Relaxed structures: I41/amd Sn(110) on F-43m BN(110)

5 cells of Sn(110) on 7 of BN(110), with [1-1-1] along [1-1-2]; the film is strained by +0.1% and −1.9% in the plane and +0.8% along its normal. The learned potential PET-MAD placed the film on the substrate, for up to three pairs of terminations. DFT then relaxed up to 6 Å on each side of the interface, with the rest of the substrate held and the rest of the film rigid, and the same atoms of each slab alone.

The interface (B77N77Sn30), relaxed in r2SCAN+rVV10:
184
Lattice="2.5531 3.6106 0 -12.7653 7.2211 0 0 0 38.4" pbc="T T F"
N -3.83 2.765 6.58
N -1.277 2.765 6.58
N 1.276 2.765 6.58
N -8.936 6.375 6.58
N -6.383 6.375 6.58
N -3.83 6.375 6.58
N -8.936 9.986 6.58
B -5.107 3.421 6.8
B -2.554 3.421 6.8
B -0.001 3.421 6.8
B -10.213 7.031 6.8
B -7.66 7.031 6.8
B -5.107 7.031 6.8
B -10.213 10.642 6.8
N 0 0.923 7.821
B -1.277 1.801 7.803
N -7.66 4.534 7.821
N -5.106 4.534 7.821
N -2.553 4.534 7.821
N 0 4.534 7.821
B -8.936 5.412 7.803
B -6.383 5.412 7.803
B -3.83 5.412 7.803
B -1.277 5.412 7.803
N -10.213 8.144 7.821
N -7.66 8.144 7.821
B -11.489 9.022 7.803
B -8.936 9.022 7.803
N -3.83 2.706 9.128
N -1.277 2.706 9.128
N 1.276 2.706 9.128
B -5.106 3.607 9.144
B -2.553 3.607 9.144
B 0 3.607 9.144
N -8.936 6.317 9.128
N -6.383 6.317 9.128
N -3.83 6.317 9.128
B -10.212 7.217 9.144
B -7.659 7.217 9.144
B -5.106 7.217 9.144
N -8.936 9.928 9.128
B -10.212 10.828 9.144
N 0 0.903 10.397
B -1.276 1.805 10.397
B 1.277 1.805 10.397
N -7.659 4.513 10.397
N -5.106 4.513 10.397
N -2.553 4.513 10.397
N 0 4.513 10.397
B -8.936 5.416 10.397
B -6.383 5.416 10.397
B -3.83 5.416 10.397
B -1.277 5.416 10.397
N -10.212 8.124 10.397
N -7.659 8.124 10.397
B -8.936 9.026 10.397
B 0 0 11.673
N -3.83 2.708 11.673
N -1.276 2.708 11.673
N 1.276 2.708 11.673
B -5.106 3.611 11.673
B -2.553 3.611 11.673
B 0 3.611 11.673
N -8.936 6.319 11.673
N -6.383 6.319 11.673
N -3.83 6.319 11.673
B -10.212 7.221 11.673
B -7.659 7.221 11.673
B -5.106 7.221 11.673
N -8.936 9.929 11.673
N 0 0.903 12.95
B -1.276 1.805 12.95
B 1.277 1.805 12.95
N -7.659 4.513 12.95
N -5.106 4.513 12.95
N -2.553 4.513 12.95
N 0 4.513 12.95
B -8.936 5.416 12.95
B -6.383 5.416 12.95
B -3.83 5.416 12.95
B -1.277 5.416 12.95
N -10.212 8.124 12.95
N -7.659 8.124 12.95
B -8.936 9.026 12.95
B 0 0 14.226
N -3.83 2.708 14.226
N -1.276 2.708 14.226
N 1.276 2.708 14.226
B -5.106 3.611 14.226
B -2.553 3.611 14.226
B 0 3.611 14.226
N -8.936 6.319 14.226
N -6.383 6.319 14.226
N -3.83 6.319 14.226
B -10.212 7.221 14.226
B -7.659 7.221 14.226
B -5.106 7.221 14.226
N -8.936 9.929 14.226
N 0 0.903 15.503
B -1.276 1.805 15.503
B 1.276 1.805 15.503
N -7.659 4.513 15.503
N -5.106 4.513 15.503
N -2.553 4.513 15.503
N 0 4.513 15.503
B -8.936 5.416 15.503
B -6.383 5.416 15.503
B -3.83 5.416 15.503
B -1.277 5.416 15.503
N -10.212 8.124 15.503
N -7.659 8.124 15.503
B -8.936 9.026 15.503
B -10.21 7.216 16.746
N -3.834 2.705 16.768
N -1.279 2.697 16.764
N 1.276 2.702 16.774
B -5.109 3.61 16.785
B -2.553 3.596 16.762
B -0.005 3.601 16.774
B 2.546 3.608 16.759
N -8.937 6.322 16.773
N -6.378 6.323 16.791
N -3.829 6.319 16.785
B -7.653 7.217 16.781
B -5.103 7.226 16.797
N -8.936 9.932 16.768
N -0.004 4.499 18.046
B -1.267 5.385 18.041
N 0.001 0.915 18.074
B -1.294 1.788 18.081
B 1.266 1.817 18.099
N -7.663 4.529 18.098
N -5.102 4.523 18.092
N -2.55 4.511 18.058
B -8.934 5.417 18.082
B -6.388 5.427 18.108
B -3.823 5.409 18.078
N -7.66 8.141 18.059
N -10.21 8.163 18.057
B -8.92 9.021 18.056
B -10.221 7.087 19.061
B -10.228 10.662 19.11
B -2.524 3.459 19.171
N -3.805 2.693 19.288
N -1.287 2.699 19.295
N 1.295 2.75 19.339
B -5.078 3.508 19.27
B -0.013 3.495 19.276
N -3.805 6.323 19.333
N -8.98 6.393 19.319
B -7.676 7.194 19.316
B -5.093 7.164 19.348
N -8.924 10.008 19.314
N -6.395 6.365 19.361
Sn -0.745 4.912 21.06
Sn -7.613 8.762 21.132
Sn -3.836 4.919 21.16
Sn -6.89 4.996 21.216
Sn -10.78 9.978 22.302
Sn -9.822 7.298 23.054
Sn -6.826 7.044 23.5
Sn -3.791 6.628 23.59
Sn -3.328 2.443 23.703
Sn -0.345 1.795 23.752
Sn -9.956 5.883 25.636
Sn -10.41 10.217 25.608
Sn -0.781 3.903 25.749
Sn -3.869 4.587 25.696
Sn -6.93 5.194 25.727
Sn -1.907 1.899 27.736
Sn -2.418 6.232 27.736
Sn -5.481 6.954 27.736
Sn -8.545 7.676 27.736
Sn -11.609 8.398 27.736
Sn 0.907 3.342 29.89
Sn -2.157 4.064 29.89
Sn -5.22 4.786 29.89
Sn -8.284 5.508 29.89
Sn -8.795 9.841 29.89
Sn -0.369 1.535 31.882
Sn -3.433 2.257 31.882
Sn -3.943 6.59 31.882
Sn -7.007 7.312 31.882
Sn -10.071 8.034 31.882

The strained slab of I41/amd Sn(110) alone (Sn30), relaxed in r2SCAN+rVV10:
30
Lattice="2.5531 3.6106 0 -12.7653 7.2211 0 0 0 24" pbc="T T F"
Sn 1.51 2.792 6.744
Sn -1.553 3.513 6.744
Sn -4.617 4.236 6.744
Sn -7.681 4.957 6.744
Sn -8.192 9.29 6.744
Sn -0.379 1.309 8.707
Sn -3.443 2.031 8.706
Sn -3.953 6.364 8.707
Sn -7.017 7.086 8.707
Sn -10.081 7.808 8.706
Sn -0.192 3.344 10.953
Sn -3.256 4.066 10.953
Sn -6.319 4.788 10.953
Sn -9.383 5.511 10.953
Sn -9.894 9.843 10.953
Sn -1.847 1.748 13.016
Sn -2.358 6.081 13.016
Sn -5.422 6.803 13.016
Sn -8.485 7.525 13.016
Sn -11.549 8.247 13.016
Sn 0.967 3.191 15.17
Sn -2.097 3.913 15.17
Sn -5.161 4.635 15.17
Sn -8.224 5.357 15.17
Sn -8.735 9.69 15.17
Sn -0.309 1.384 17.162
Sn -3.373 2.106 17.162
Sn -3.884 6.439 17.162
Sn -6.947 7.161 17.162
Sn -10.011 7.883 17.162
